Relaxed point defects in Pt3InGe5 (Imm2)

Each is one defect in a periodic cell, named by the atoms that it adds and removes. Nearby atoms may have rearranged, and its site needn't be the most stable one. Unless it was free, the lattice is the bulk crystal's, which may come from another functional.

One interstitial H atom (Ge25HIn5Pt15), relaxed in r2SCAN with the lattice free:
46
Lattice="-6.3937 -6.5067 3.0558 12.7948 -0.0111 -6.1202 8.5303 -0.0009 6.1205" pbc="T T T"
Pt 10.644 -2.239 -3.239
Pt 6.405 -6.47 -2.994
Ge 12.807 -2.496 -1.942
Ge 6.4 -4.288 -1.645
Ge 10.612 -4.346 -1.642
Ge 4.268 -2.124 -1.65
Ge 8.541 -2.134 -1.636
Ge 4.263 -6.494 -1.537
Ge 8.529 -6.513 -1.537
H 12.84 -1.098 -0.943
Pt 12.795 -4.255 -0.15
Pt 4.275 -4.246 -0.172
Pt 8.518 -4.261 -0.145
Pt 8.551 -0.015 0.077
Ge -0.002 -2.153 1.347
In 0.025 -6.479 1.448
In 4.289 -6.496 1.44
In 8.538 -6.505 1.438
Ge -2.134 -4.361 1.43
Ge 2.167 -4.372 1.405
Ge 10.671 -4.362 1.435
Ge 14.917 -4.352 1.443
Ge 6.403 -4.315 1.428
Ge 4.283 -2.177 1.397
Ge 8.527 -2.194 1.417
Ge 12.792 -2.162 1.424
Ge 17.038 -2.171 1.428
Pt 2.162 -2.246 2.868
Pt 6.391 -2.194 2.911
Pt 10.659 -2.24 2.908
Pt 14.923 -2.221 2.922
Pt -2.123 -6.503 3.113
Pt 10.661 -6.5 3.136
Pt 6.414 -6.28 3.215
Ge 2.184 -4.341 4.475
Ge 10.66 -4.298 4.476
Ge 4.259 -2.116 4.486
Ge 8.538 -2.11 4.463
Ge 0.006 -6.485 4.582
Ge 4.276 -6.492 4.608
Ge 8.543 -6.472 4.612
Ge 6.388 -4.174 4.554
Pt 4.255 -4.235 6.006
Pt 8.542 -4.228 5.98
In -0.001 -6.474 7.572
In 4.269 -6.497 7.561
